Relaxed structures from a DFT study of an ordered monolayer of the carboxylic acid C11H5F17O2 (R-COOH → RCOO* + H*, R = 1H,1H,2H,2H-perfluorodecyl, H* on a surface anion) on bare monoclinic HfO2(-111)

They can include metastable forms, forms that only their symmetry keeps from distorting, and reference structures, such as a clean host or a free molecule. Many lattices were held, and may come from another functional. Learned potentials proposed many of the starting structures, and made any amorphous part.

A slab (33 C, 51 F, 15 H, 24 Hf and 54 O atoms), relaxed in rev-vdW-DF2 with the first 24 atoms held:
177
Lattice="6.9255 11.0328 0 -5.6051 3.6776 0 0 0 42" pbc="T T F"
O -3.946 3.174 1
O 2.319 6.852 1
O -0.62 7.771 1.448
O 5.645 11.448 1.448
O -1.22 4.177 1.553
O -0.56 11.532 1.553
Hf -2.428 2.306 1.904
O 2.559 4.306 1.949
Hf -1.768 9.662 1.904
O 3.219 11.661 1.949
O -3.834 5.665 2.136
O 2.431 9.343 2.136
Hf -1.815 6.234 2.16
Hf 4.451 9.911 2.16
Hf 0.645 3.772 2.445
Hf -5.026 3.994 2.425
Hf 1.239 7.671 2.425
Hf 1.305 11.128 2.445
O 0.221 5.776 2.943
O 0.881 13.131 2.943
O -0.571 2.208 3.154
O 0.089 9.564 3.154
O -3.357 3.06 3.492
O 2.908 6.738 3.492
O -1.878 6.58 4.125
O 4.393 10.256 4.134
O 1.035 3.844 4.5
O 1.694 11.203 4.516
O -5.37 3.957 4.74
O 0.89 7.626 4.739
Hf -0.123 5.704 5.042
Hf 0.537 13.068 5.06
O -1.389 4.1 5.205
O 4.872 7.778 5.225
Hf -0.28 2.263 5.297
Hf 0.377 9.614 5.29
Hf -3.338 3.51 5.473
Hf 2.927 7.16 5.483
O -1.558 9.023 5.544
O -2.217 1.684 5.563
Hf -2.825 7.456 5.75
Hf 3.452 11.142 5.766
O 2.444 9.164 6.044
O -3.817 5.515 6.059
O 1.612 5.59 6.268
O 2.297 12.975 6.277
O -1.138 6.533 6.614
O 5.154 10.239 6.643
O -0.221 2.704 7.327
O 0.381 10.05 7.338
O -3.013 3.582 7.62
O 3.263 7.143 7.653
O -3.107 7.437 7.89
O 3.041 11.039 7.855
Hf 2.111 9.063 8.129
Hf -4.154 5.397 8.183
O 0.821 7.494 8.315
Hf 1.918 5.698 8.431
Hf 2.705 13.048 8.424
O -5.381 3.817 8.49
O 0.014 5.084 8.645
Hf -1.129 6.834 8.633
Hf 5.147 10.593 8.679
O 0.775 12.46 8.719
Hf -1.307 3.499 8.906
Hf -0.546 10.985 8.915
O -2.219 1.542 8.976
O 3.857 9.012 9.147
O -2.393 5.345 9.274
O -1.645 8.981 9.409
O 0.463 2.653 9.805
O 1.074 9.829 9.832
H -1.655 8.877 10.385
O 1.75 6.189 10.539
H 1.477 10.266 10.602
O 2.857 13.608 10.556
H 0.586 2.424 10.741
O -0.372 6.961 10.745
O 5.33 10.204 10.929
O -1.961 3.287 10.985
O -0.44 11.602 11.078
C 0.801 6.771 11.183
C -3.114 2.897 11.346
C 5.214 9.109 11.57
F -3.4 5.724 12.083
H 2.017 7.991 12.383
C 1.186 7.28 12.551
H -0.461 8.699 12.714
C -3.376 2.795 12.831
H -5.153 4.069 12.881
H 2.983 12.901 13.007
H 1.623 6.44 13.116
C 5.158 9.163 13.093
C 0.046 7.936 13.325
H 3.527 10.579 13.336
H 5.134 11.336 13.276
H -2.414 2.729 13.351
C -4.204 3.943 13.429
C -3.479 5.271 13.397
H 4.587 8.292 13.447
H 0.585 12.694 13.46
H -0.704 7.188 13.622
C 4.576 10.464 13.65
F 0.177 2.906 13.681
F 2.146 3.921 13.844
F -2.179 5.159 13.843
C 1.457 2.781 14.169
F 1.329 9.741 14.183
H -4.449 3.694 14.472
C 0.59 8.621 14.56
F -1.415 9.847 14.847
F 1.448 7.787 15.24
C 4.615 10.46 15.167
F 2.804 11.993 15.31
F -2.06 1.772 15.429
C -0.517 9.084 15.555
F 5.921 10.305 15.603
C 1.393 2.663 15.735
F 3.898 9.395 15.663
C 4.058 11.767 15.823
F 0.584 1.603 16.045
F -0.418 4.192 15.972
F -1.155 7.954 15.991
F 1.639 5.004 16.149
F -2.964 6.069 16.205
F 0.479 11.079 16.359
C 0.835 3.947 16.458
C -0.035 9.895 16.804
F 3.4 7.106 17.229
F 0.949 9.178 17.42
C 3.97 11.783 17.387
F 2.158 13.339 17.52
F -2.714 3.126 17.6
F 3.153 10.767 17.784
C -1.152 10.201 17.867
F 5.224 11.564 17.875
C 0.76 3.838 18.027
C 3.415 13.125 18.005
F -1.052 5.384 18.26
F -0.046 2.788 18.356
F 1.008 6.194 18.402
F -1.554 9.013 18.41
F 2.012 3.588 18.5
F 5.342 8.646 18.525
C 0.207 5.138 18.728
C -0.687 11.134 19.044
F 2.747 8.35 19.482
C 3.347 13.117 19.578
F 0.355 10.517 19.674
F -3.422 4.468 19.773
F 1.484 14.59 19.804
F 2.543 12.085 19.963
F -2.324 1.874 20.068
C 3.809 7.767 20.112
C -4.151 3.402 20.217
C 0.137 5.05 20.29
F -0.676 4.014 20.642
F -1.666 6.63 20.583
F 3.409 6.59 20.675
F 4.646 9.92 20.742
F 1.383 4.818 20.789
F 0.381 7.401 20.766
C -0.416 6.335 20.999
C 4.262 8.721 21.268
C -4.134 3.416 21.787
F 2.101 9.648 21.794
F -0.284 11.835 21.919
F -4.231 5.808 22.017
F -0.528 1.034 22.162
F -2.842 3.389 22.223
F -0.446 6.099 22.329
C 3.168 9.032 22.345
F 2.143 13.345 22.259
C -4.814 4.665 22.443
F 2.756 7.905 22.966
F 3.715 9.859 23.266
F -4.661 4.574 23.782

A slab (33 C, 51 F, 15 H, 24 Hf and 54 O atoms), relaxed in rev-vdW-DF2 with the first 24 atoms held:
177
Lattice="-11.8704 0 0 -0.6602 -7.3552 0 0 0 42" pbc="T T F"
O -4.606 -4.181 1
O -10.211 -0.504 1
O -1.94 -6.94 1.448
O -7.545 -3.262 1.448
O -8.146 -6.856 1.553
O -1.881 -3.178 1.553
O -4.367 -6.727 1.949
Hf -3.089 -5.049 1.904
O -9.972 -3.049 1.949
Hf -8.694 -1.371 1.904
O -10.76 -5.368 2.136
O -4.494 -1.69 2.136
Hf -8.74 -4.799 2.16
Hf -2.475 -1.122 2.16
Hf -6.28 -7.26 2.445
Hf -11.952 -7.039 2.425
Hf -11.885 -3.583 2.445
Hf -5.687 -3.361 2.425
O -6.705 -5.257 2.943
O -0.44 -1.579 2.943
O -1.231 -5.147 3.154
O -6.836 -1.469 3.154
O -4.018 -4.295 3.492
O -9.623 -0.617 3.492
O -8.8 -4.443 4.125
O -2.536 -0.788 4.137
O -5.882 -7.198 4.505
O -11.504 -3.501 4.508
O -12.303 -7.083 4.732
O -6.024 -3.404 4.748
Hf -7.049 -5.326 5.053
Hf -0.787 -1.648 5.051
O -8.318 -6.926 5.19
O -2.051 -3.264 5.243
Hf -0.943 -5.098 5.288
Hf -6.547 -1.417 5.284
O -2.88 -5.698 5.534
Hf -3.999 -3.886 5.497
Hf -9.606 -0.165 5.462
O -8.481 -1.988 5.56
Hf -9.746 -3.567 5.749
Hf -4.139 -7.256 5.773
O -10.761 -5.521 6.033
O -4.455 -1.871 6.075
O -5.319 -5.452 6.283
O -10.891 -1.735 6.271
O -8.059 -4.474 6.621
O -1.771 -0.811 6.641
O -0.937 -4.697 7.347
O -6.479 -0.936 7.297
O -9.279 -0.083 7.61
O -3.659 -3.943 7.661
O -4.413 -7.265 7.91
O -10.153 -3.668 7.85
Hf -4.843 -1.97 8.144
Hf -11.062 -5.637 8.164
O -12.344 -7.216 8.431
O -6.064 -3.541 8.382
Hf -10.483 -1.652 8.405
Hf -5.014 -5.355 8.481
Hf -8.082 -4.118 8.644
O -6.904 -5.961 8.663
O -0.556 -2.249 8.705
Hf -1.75 -0.511 8.675
Hf -1.875 -3.764 8.899
Hf -7.573 -0.147 8.887
O -8.492 -2.121 8.959
O -3.061 -2.047 9.092
O -9.33 -5.661 9.272
O -2.946 -5.747 9.48
O -12.106 -4.839 9.823
O -5.84 -1.099 9.832
H -2.989 -5.845 10.456
O -10.335 -0.962 10.483
O -5.246 -5.039 10.649
H -6.1 -1.696 10.559
H -11.738 -4.522 10.663
O -7.334 -4.159 10.756
O -1.651 -0.854 10.934
O -1.811 -3.127 11.007
O -8.226 -0.307 10.983
C -6.288 -4.634 11.293
C -9.437 -0.551 11.295
C -1.811 -1.965 11.545
C -9.834 -0.378 12.739
H -6.609 -6.873 12.778
C -6.256 -4.71 12.807
H -10.929 -0.305 12.804
H -2.096 -4.121 13.049
H -9.659 -2.532 13.027
C -2.052 -1.955 13.047
H -10.036 -6.816 13.143
H -4.936 -6.413 13.204
H -7.221 -4.341 13.181
H -5.465 -4.038 13.182
H -3.13 -1.747 13.187
C -5.995 -6.139 13.326
C -9.32 -1.6 13.51
H -8.219 -1.608 13.524
H -1.509 -1.121 13.514
H -0.593 -3.433 13.695
C -1.686 -3.309 13.666
C -6.374 -6.217 14.8
F -5.872 -1.226 14.8
F -7.749 -6.094 14.927
F -2.441 -5.845 14.929
C -9.817 -1.603 14.939
F -9.875 -3.957 15.016
F -11.202 -1.575 14.962
C -2.218 -3.488 15.067
F -3.606 -3.425 15.056
F -3.929 -0.31 15.367
F -5.809 -5.173 15.493
F -0.463 -5.029 15.513
C -5.287 -0.194 15.501
F -7.984 -2.945 15.587
F -9.386 -0.484 15.607
C -1.815 -4.874 15.679
C -9.348 -2.883 15.695
F -1.778 -2.487 15.893
C -5.661 -0.329 17.027
F -5.674 -2.714 17.06
F -7.02 -0.275 17.13
F -1.603 -0.112 17.069
F -9.791 -5.368 17.234
C -2.161 -5.091 17.192
C -9.739 -2.986 17.206
F -3.517 -4.996 17.322
F -11.098 -2.907 17.3
F -12.203 -6.558 17.663
F -5.783 -6.621 17.688
F -3.799 -1.684 17.655
C -5.16 -1.647 17.733
C -1.688 -6.467 17.792
F -7.894 -4.37 17.806
C -9.254 -4.309 17.903
F -1.575 -4.097 17.915
F -9.194 -1.919 17.855
F -1.362 -1.693 19.217
C -2.056 -6.664 19.31
F -5.546 -4.162 19.286
C -5.555 -1.77 19.256
F -3.416 -6.643 19.421
C -9.653 -4.418 19.42
F -6.915 -1.742 19.361
F -9.611 -6.803 19.456
F -11.015 -4.402 19.505
F -3.678 -3.127 19.884
F -11.374 -0.673 19.867
F -5.042 -0.699 19.924
C -0.868 -0.649 19.941
F -1.541 -5.628 20.028
C -5.041 -3.087 19.955
C -9.13 -5.719 20.131
F -7.766 -5.74 20.075
F -9.16 -3.332 20.08
F -1.063 -3.255 21.397
C -1.271 -0.855 21.443
F -5.205 -5.625 21.549
C -5.449 -3.226 21.464
F -2.63 -0.911 21.534
C -9.553 -5.848 21.635
F -6.807 -3.306 21.552
F -10.913 -5.897 21.715
F -8.708 -0.894 21.728
C -0.705 -2.16 22.099
F -1.485 -7.161 22.191
C -4.866 -4.487 22.191
F -11.228 -2.117 22.184
F -5.028 -2.132 22.162
F -9.11 -4.761 22.33
F -3.52 -4.42 22.28
C -8.995 -7.117 22.363
F -7.647 -7.079 22.436
F -1.212 -2.26 23.349
F -5.38 -4.524 23.442
F -9.496 -7.139 23.619

A slab (24 Hf and 48 O atoms), relaxed in rev-vdW-DF2 with the first 24 atoms held:
72
Lattice="-11.8704 0 0 -0.6602 -7.3552 0 0 0 42" pbc="T T F"
O -4.606 -4.181 1
O -10.211 -0.504 1
O -1.94 -6.94 1.448
O -7.545 -3.262 1.448
O -8.146 -6.856 1.553
O -1.881 -3.178 1.553
O -4.367 -6.727 1.949
Hf -3.089 -5.049 1.904
O -9.972 -3.049 1.949
Hf -8.694 -1.371 1.904
O -10.76 -5.368 2.136
O -4.494 -1.69 2.136
Hf -8.74 -4.799 2.16
Hf -2.475 -1.122 2.16
Hf -6.28 -7.26 2.445
Hf -11.952 -7.039 2.425
Hf -11.885 -3.583 2.445
Hf -5.687 -3.361 2.425
O -6.705 -5.257 2.943
O -0.44 -1.579 2.943
O -1.231 -5.147 3.154
O -6.836 -1.469 3.154
O -4.018 -4.295 3.492
O -9.623 -0.617 3.492
O -8.796 -4.463 4.135
O -2.531 -0.785 4.135
O -5.894 -7.173 4.5
O -11.499 -3.495 4.501
O -12.307 -7.095 4.739
O -6.042 -3.418 4.74
Hf -7.048 -5.331 5.035
Hf -0.783 -1.654 5.035
O -8.318 -6.927 5.207
O -2.052 -3.249 5.206
Hf -0.948 -5.114 5.28
Hf -6.553 -1.436 5.28
Hf -3.996 -3.821 5.507
Hf -9.601 -0.144 5.507
O -2.891 -5.686 5.58
O -8.497 -2.008 5.58
Hf -4.161 -7.282 5.753
Hf -9.766 -3.605 5.753
O -10.773 -5.517 6.046
O -4.507 -1.84 6.045
O -5.315 -5.44 6.288
O -10.92 -1.763 6.288
O -8.018 -4.472 6.653
O -1.752 -0.794 6.653
O -0.929 -4.649 7.296
O -6.534 -0.972 7.296
O -3.713 -3.786 7.63
O -9.318 -0.108 7.63
O -10.109 -3.681 7.846
O -3.843 -0.003 7.845
Hf -4.93 -5.351 8.341
Hf -10.536 -1.674 8.342
Hf -11.13 -5.573 8.363
Hf -4.865 -1.896 8.363
Hf -8.076 -4.14 8.63
Hf -1.811 -0.462 8.63
O -12.32 -7.247 8.66
O -6.055 -3.57 8.659
O -6.845 -5.89 8.832
O -0.58 -2.212 8.832
Hf -1.86 -3.889 8.889
Hf -7.465 -0.211 8.889
O -3.067 -5.756 9.242
O -8.672 -2.079 9.242
O -9.27 -5.677 9.348
O -3.005 -1.999 9.347
O -12.207 -4.753 9.796
O -5.942 -1.075 9.796

A slab (24 Hf and 48 O atoms), relaxed in rev-vdW-DF2 with the first 24 atoms held:
72
Lattice="6.9255 11.0328 0 -5.6051 3.6776 0 0 0 42" pbc="T T F"
O -3.946 3.174 1
O 2.319 6.852 1
O -0.62 7.771 1.448
O 5.645 11.448 1.448
O -1.22 4.177 1.553
O -0.56 11.532 1.553
Hf -2.428 2.306 1.904
O 2.559 4.306 1.949
Hf -1.768 9.662 1.904
O 3.219 11.661 1.949
O -3.834 5.665 2.136
O 2.431 9.343 2.136
Hf -1.815 6.234 2.16
Hf 4.451 9.911 2.16
Hf 0.645 3.772 2.445
Hf -5.026 3.994 2.425
Hf 1.239 7.671 2.425
Hf 1.305 11.128 2.445
O 0.221 5.776 2.943
O 0.881 13.131 2.943
O -0.571 2.208 3.154
O 0.089 9.564 3.154
O -3.357 3.06 3.492
O 2.908 6.738 3.492
O -1.87 6.571 4.135
O 4.395 10.249 4.135
O 1.032 3.86 4.501
O 1.692 11.215 4.501
O -5.383 3.938 4.741
O 0.883 7.616 4.741
Hf -0.122 5.701 5.035
Hf 0.539 13.057 5.035
O -1.392 4.106 5.203
O 4.873 7.783 5.203
Hf -0.287 2.242 5.28
Hf 0.373 9.597 5.28
Hf -3.335 3.534 5.507
Hf 2.93 7.212 5.507
O -2.23 1.669 5.583
O -1.569 9.025 5.584
Hf -2.84 7.429 5.753
Hf 3.426 11.106 5.753
O -3.845 5.515 6.046
O 2.42 9.193 6.046
O 1.612 5.592 6.287
O 2.272 12.947 6.288
O -1.092 6.557 6.654
O 5.173 10.235 6.654
O -0.264 2.713 7.295
O 0.397 10.07 7.295
O -3.048 3.569 7.63
O 3.217 7.246 7.63
O -3.181 7.353 7.845
O 3.085 11.031 7.846
Hf 1.998 5.682 8.341
Hf 2.658 13.037 8.342
Hf -4.201 5.46 8.361
Hf 2.064 9.138 8.361
O -5.394 3.789 8.648
Hf -1.148 6.894 8.629
O 0.872 7.466 8.648
Hf 5.117 10.573 8.63
O 0.085 5.146 8.84
O 0.746 12.502 8.844
Hf -1.196 3.468 8.889
Hf -0.535 10.823 8.89
O -2.404 1.6 9.243
O -1.743 8.955 9.241
O -2.342 5.356 9.346
O 3.924 9.034 9.346
O 0.326 2.6 9.795
O 0.986 9.955 9.795

A slab (11 C, 17 F, 5 H, 12 Hf and 26 O atoms), relaxed in rev-vdW-DF2 with the first 12 atoms held:
71
Lattice="6.2653 3.6776 0 -5.6051 3.6776 0 0 0 42" pbc="T T F"
O -3.946 3.174 1
O 4.985 4.093 1.448
O -1.22 4.177 1.553
Hf -2.428 2.306 1.904
O 2.559 4.306 1.949
O 1.771 1.988 2.136
Hf 3.791 2.556 2.16
Hf 0.645 3.773 2.445
Hf -5.026 3.994 2.425
O 0.221 5.776 2.943
O -0.571 2.208 3.154
O -3.358 3.061 3.492
O 3.733 2.903 4.126
O 1.035 3.854 4.503
O 0.23 0.274 4.739
Hf -0.109 5.704 5.032
O -1.389 4.102 5.205
Hf -0.286 2.262 5.31
Hf -3.339 3.505 5.488
O -2.217 1.676 5.579
Hf 2.763 3.787 5.744
O 1.783 1.822 6.045
O 1.627 5.614 6.283
O 4.485 2.865 6.604
O -0.219 2.743 7.332
O -2.993 3.579 7.654
O 2.403 3.685 7.83
Hf 1.481 1.733 8.19
O 0.228 0.133 8.442
Hf 2.045 5.669 8.455
Hf 4.506 3.226 8.551
Hf -1.263 3.532 8.937
O 0.107 5.11 8.864
O -2.202 1.509 9.019
O -2.347 5.398 9.271
O 0.447 2.573 9.865
O 2.17 6.288 10.534
H 0.225 1.98 10.606
O -2.015 3.351 11.025
C -3.21 3.057 11.335
F 5.643 4.014 11.512
F 3.397 4.04 12.534
H 1.024 5.514 12.602
C -3.642 3.319 12.766
C 5.732 3.744 12.871
H -3.611 4.412 12.897
F -1.484 5.664 12.972
C 1.243 6.442 13.152
C 4.282 3.311 13.281
H -2.865 2.927 13.437
F -0.291 1.289 13.477
F 1.606 3.16 14.15
H 1.215 6.216 14.229
C 3.898 3.513 14.788
F 3.895 4.849 15.069
C 2.488 2.906 15.162
F 2.64 1.556 15.29
F 4.841 2.91 15.577
F -0.445 3.316 15.895
F 1.701 4.822 16.356
C 1.858 3.469 16.484
F 0.491 1.516 16.8
C 0.445 2.879 16.836
F 2.719 3.212 17.51
F -2.389 3.74 17.716
F -1.852 1.684 18.279
C -0.08 3.306 18.252
F 0.084 4.65 18.423
C -1.591 2.99 18.507
F 0.644 2.648 19.201
F -1.877 3.274 19.796

A slab (11 C, 17 F, 5 H, 12 Hf and 26 O atoms), relaxed in rev-vdW-DF2 with the first 12 atoms held:
71
Lattice="6.2653 3.6776 0 -5.6051 3.6776 0 0 0 42" pbc="T T F"
O -3.946 3.174 1
O 4.985 4.093 1.448
O -1.22 4.177 1.553
Hf -2.428 2.306 1.904
O 2.559 4.306 1.949
O 1.771 1.988 2.136
Hf 3.791 2.556 2.16
Hf 0.645 3.773 2.445
Hf -5.026 3.994 2.425
O 0.221 5.776 2.943
O -0.571 2.208 3.154
O -3.358 3.061 3.492
O 3.732 2.911 4.135
O 1.037 3.848 4.504
O 0.235 0.271 4.737
Hf -0.127 5.708 5.066
O -1.395 4.104 5.205
Hf -0.276 2.256 5.267
Hf -3.343 3.497 5.478
O -2.213 1.681 5.566
Hf 2.788 3.782 5.773
O 1.787 1.827 6.053
O 1.629 5.593 6.285
O 4.484 2.884 6.655
O -0.22 2.734 7.282
O -3.021 3.566 7.61
O 2.422 3.687 7.906
Hf 1.493 1.724 8.179
O 0.216 0.152 8.412
Hf 1.986 5.683 8.465
Hf 4.483 3.239 8.704
O 0.053 5.073 8.69
Hf -1.266 3.504 8.791
O -2.27 1.627 9.151
O -2.378 5.31 9.293
O 0.334 2.52 9.868
H -0.001 1.757 10.384
O 1.707 5.95 10.611
O 5.249 3.209 10.787
C 0.675 6.318 11.272
F -1.291 4.225 11.588
F -2.269 2.187 12.545
H 1.146 3.918 12.475
C 0.699 6.048 12.765
C -0.931 4.131 12.924
C 0.508 4.558 13.107
H 1.678 6.36 13.15
F -0.174 1.871 13.2
H -0.078 6.646 13.248
C -1.289 2.662 13.363
F -1.793 4.981 13.595
H 0.782 4.379 14.159
F 3.645 4.007 14.328
C -1.79 2.516 14.843
F -2.991 3.157 14.957
C 4.295 4.703 15.312
F -0.725 0.495 15.493
F -0.888 3.118 15.68
F 2.171 2.554 16.12
F 2.264 5.117 16.532
C 3.474 4.489 16.632
F -1.322 5.896 16.703
C 3.175 2.975 16.947
F 4.176 5.033 17.667
F 0.824 1.305 18.119
F -2.799 4.03 18.174
C 2.736 2.734 18.433
C 2.049 1.352 18.684
F 1.855 3.706 18.813
F 3.84 2.798 19.229
F 1.918 1.165 20.014
